Relaxed point defects in TaZr2N3 (I4/mmm)

Each is one defect in a periodic cell, named by the atoms that it adds and removes. Nearby atoms may have rearranged, and its site needn't be the most stable one. Unless it was free, the lattice is the bulk crystal's, which may come from another functional.

One N vacancy (N26Ta9Zr18), relaxed in r2SCAN:
53
Lattice="9.5862 0 0 0 9.5862 0 -4.7931 -4.7931 6.7825" pbc="T T T"
Ta 0 0 0
Ta 3.087 0 0
Ta 6.499 0 0
N 4.793 1.513 0
N 1.658 1.658 0
N 7.929 1.658 0
Ta 0 3.087 0
Ta 3.322 3.322 0
Ta 6.264 3.322 0
N 1.513 4.793 0
N 8.073 4.793 0
Ta 3.322 6.264 0
Ta 6.264 6.264 0
Ta 0 6.499 0
N 1.658 7.929 0
N 7.929 7.929 0
N 4.793 8.073 0
N 3.204 0 2.241
N 6.382 0 2.241
Zr 1.577 1.577 2.222
Zr 4.793 1.614 2.208
Zr 8.009 1.577 2.222
N 0 3.204 2.241
N 3.175 3.175 2.247
N 6.411 3.175 2.247
Zr 1.614 4.793 2.208
Zr 4.793 4.793 2.178
Zr 7.972 4.793 2.208
N 0 6.382 2.241
N 3.175 6.411 2.247
N 6.411 6.411 2.247
Zr 1.577 8.009 2.222
Zr 4.793 7.972 2.208
Zr 8.009 8.009 2.222
N 0 0 2.286
N -1.618 -1.618 4.536
N 1.618 -1.618 4.536
N 4.793 -1.589 4.542
N -1.618 1.618 4.536
N 1.618 1.618 4.536
N 4.793 1.589 4.542
N -1.589 4.793 4.542
N 1.589 4.793 4.542
N 4.793 4.793 4.497
Zr -3.216 -3.216 4.56
Zr 0 -3.179 4.574
Zr 3.216 -3.216 4.56
Zr -3.179 0 4.574
Zr 0 0 4.605
Zr 3.179 0 4.574
Zr -3.216 3.216 4.56
Zr 0 3.179 4.574
Zr 3.216 3.216 4.56
